Relaxed surfaces of NaAu (Fm-3m)

Miller indices refer to the conventional cell with roughly a = 5.8 Å. A slab's termination, or an adsorbate's site, needn't be the most stable one. Unless it was free, the lattice is the bulk crystal's, which may come from another functional.

A (311) slab (18 Au and 18 Na atoms), relaxed in r2SCAN with the first 18 atoms held:
36
Lattice="7.2487 0 0 2.4162 8.0137 0 0 0 30.8805" pbc="T T F"
Na 2.416 3.643 11.871
Na 3.624 7.649 11.871
Au 3.624 1.093 12.764
Au 4.832 5.1 12.764
Na 6.041 2.55 13.656
Na 7.249 6.557 13.656
Au 0 0 14.548
Au 1.208 4.007 14.548
Na 2.416 1.457 15.44
Na 3.624 5.464 15.44
Au 4.832 2.914 16.333
Au 6.041 6.921 16.333
Na 6.041 0.364 17.225
Na 7.249 4.371 17.225
Au 1.208 1.821 18.117
Au 2.416 5.828 18.117
Na 3.624 3.278 19.009
Na 4.832 7.285 19.009
Au 0.944 2.062 7.681
Na 3.73 7.313 8.047
Na 3.312 3.374 8.486
Na 7.109 4.127 9.344
Au 6.815 0.953 9.871
Au 4.643 5.426 10.026
Au 1.931 6.087 10.007
Na 6.672 7.648 10.274
Au 4.981 2.738 10.873
Au 7.1 0.177 20.007
Na 7.825 3.28 20.606
Au 5.318 4.841 20.873
Au 2.605 5.502 20.854
Au 5.267 1.961 21.01
Na 7.389 6.801 21.536
Na 3.936 7.554 22.394
Na 3.519 3.614 22.834
Au 3.889 0.852 23.199

A (311) slab (9 Au and 9 Na atoms), relaxed in r2SCAN with the first 8 atoms held:
18
Lattice="4.185 0 0 -2.0925 6.9401 0 0 0 29.9883" pbc="T T F"
Na 0 3.785 11.871
Au 2.093 5.678 12.764
Na 2.093 0.631 13.656
Au 0 2.524 14.548
Na 2.093 4.416 15.44
Au 0 6.309 16.333
Na 0 1.262 17.225
Au 2.093 3.155 18.117
Na 2.093 3.1 7.556
Au 0 4.995 8.427
Au 0 2.42 9.341
Na 2.093 6.488 9.912
Au 2.093 1.625 10.828
Na 0 4.958 19.023
Au 2.093 6.896 19.877
Na 2.093 1.799 20.638
Au 0 3.382 21.915
Na 2.093 5.28 22.179

A (311) slab (9 Au and 9 Na atoms), relaxed in r2SCAN with the first 8 atoms held:
18
Lattice="4.185 0 0 -2.0925 6.9401 0 0 0 29.9883" pbc="T T F"
Na 0 3.785 11.871
Au 2.093 5.678 12.764
Na 2.093 0.631 13.656
Au 0 2.524 14.548
Na 2.093 4.416 15.44
Au 0 6.309 16.333
Na 0 1.262 17.225
Au 2.093 3.155 18.117
Na 2.103 3.069 7.596
Au 0.009 4.963 8.471
Au 0.011 2.385 9.37
Na 2.101 6.464 9.905
Au 2.103 1.56 10.852
Na 0 4.998 19.041
Au 0 0.032 19.921
Na 2.092 1.9 20.693
Au 0 3.53 21.958
Na 2.092 5.431 22.277

A (331) slab (22 Au and 22 Na atoms), relaxed in r2SCAN with the first 18 atoms held:
44
Lattice="8.3701 0 0 2.0925 9.1211 0 0 0 29.7558" pbc="T T F"
Na 4.185 0.96 12.162
Na 8.37 0.96 12.162
Au 2.093 7.201 12.841
Au 6.278 7.201 12.841
Na 2.093 4.32 13.52
Na 6.278 4.32 13.52
Au 2.093 1.44 14.199
Au 6.278 1.44 14.199
Na 4.185 7.681 14.878
Na 8.37 7.681 14.878
Au 4.185 4.801 15.557
Au 8.37 4.801 15.557
Na 4.185 1.92 16.236
Na 8.37 1.92 16.236
Au 2.093 8.161 16.915
Au 6.278 8.161 16.915
Na 2.093 5.281 17.594
Na 6.278 5.281 17.594
Na 7.799 7.998 8.128
Na 6.648 3.733 8.251
Au 9.146 5.341 8.605
Na 1.811 1.669 8.682
Au 4.633 1.417 9.16
Au 7.409 1.035 9.379
Na 2.616 7.632 9.457
Au 5.525 8.149 10.051
Au 8.697 3.417 10.693
Au 3.085 3.299 10.793
Au 5.916 3.195 10.933
Na 8.222 6.263 11.135
Na 4.344 5.781 11.329
Na 6.119 0.459 18.427
Na 4.333 9.099 18.62
Au 4.546 3.045 18.823
Au 7.378 2.942 18.962
Au 1.766 2.823 19.063
Au 7.03 7.212 19.705
Na 9.939 7.73 20.298
Au 3.053 5.206 20.377
Au 5.83 4.824 20.596
Na 8.652 4.572 21.073
Au 1.317 0.9 21.151
Na 3.815 2.507 21.505
Na 4.756 7.364 21.628

A (331) slab (22 Au and 22 Na atoms), relaxed in r2SCAN with the first 18 atoms held:
44
Lattice="8.3701 0 0 2.0925 9.1211 0 0 0 29.7558" pbc="T T F"
Na 4.185 0.96 12.162
Na 8.37 0.96 12.162
Au 2.093 7.201 12.841
Au 6.278 7.201 12.841
Na 2.093 4.32 13.52
Na 6.278 4.32 13.52
Au 2.093 1.44 14.199
Au 6.278 1.44 14.199
Na 4.185 7.681 14.878
Na 8.37 7.681 14.878
Au 4.185 4.801 15.557
Au 8.37 4.801 15.557
Na 4.185 1.92 16.236
Na 8.37 1.92 16.236
Au 2.093 8.161 16.915
Au 6.278 8.161 16.915
Na 2.093 5.281 17.594
Na 6.278 5.281 17.594
Na 7.912 7.987 8.132
Na 6.705 3.841 8.334
Na 1.88 1.661 8.627
Au 9.309 5.345 8.652
Au 4.685 1.381 9.212
Au 7.469 1.084 9.368
Na 2.687 7.669 9.455
Au 5.615 8.088 10.049
Au 8.77 3.378 10.636
Au 3.137 3.27 10.741
Au 5.985 3.142 10.975
Na 8.218 6.201 11.139
Na 4.361 5.744 11.308
Na 6.102 0.497 18.448
Na 2.245 0.04 18.617
Au 4.478 3.099 18.781
Au 7.326 2.971 19.015
Au 1.692 2.863 19.119
Au 6.94 7.274 19.707
Na 9.868 7.693 20.301
Au 2.994 5.156 20.388
Au 5.777 4.859 20.544
Au 1.154 0.896 21.104
Na 8.582 4.58 21.129
Na 3.758 2.4 21.422
Na 4.643 7.375 21.623

A (100) slab (5 Au and 5 Na atoms), relaxed in r2SCAN with the first 2 atoms held:
10
Lattice="4.185 0 0 0 4.185 0 0 0 26.657" pbc="T T F"
Na 0 0 13.329
Au 2.093 2.093 13.329
Na 0 0 7.376
Au 2.093 2.093 7.489
Au 0 0 10.32
Na 2.093 2.093 10.402
Au 0 0 16.337
Na 2.093 2.093 16.255
Au 2.093 2.093 19.168
Na 0 0 19.281

A (210) slab (12 Au and 12 Na atoms), relaxed in r2SCAN with the first 8 atoms held:
24
Lattice="5.9185 0 0 -2.9593 6.6171 0 0 0 29.3776" pbc="T T F"
Au 0 3.97 12.704
Na 2.959 3.97 12.704
Au 0 0 14.027
Na 2.959 0 14.027
Na 0 2.647 15.351
Au 2.959 2.647 15.351
Au 0 5.294 16.674
Na 2.959 5.294 16.674
Au 0 5.466 7.448
Na 2.959 6.336 7.825
Na 2.959 1.801 8.018
Au 0 2.775 8.493
Au 2.959 4.126 9.794
Na 0 5.29 10.234
Au 2.959 1.547 11.048
Na 0 1.343 11.199
Na 2.959 1.304 18.179
Au 0 1.1 18.33
Na 0 3.974 19.144
Au 2.959 5.138 19.583
Au 0 6.489 20.885
Na 0 0.845 21.36
Na 2.959 2.928 21.553
Au 0 3.798 21.93
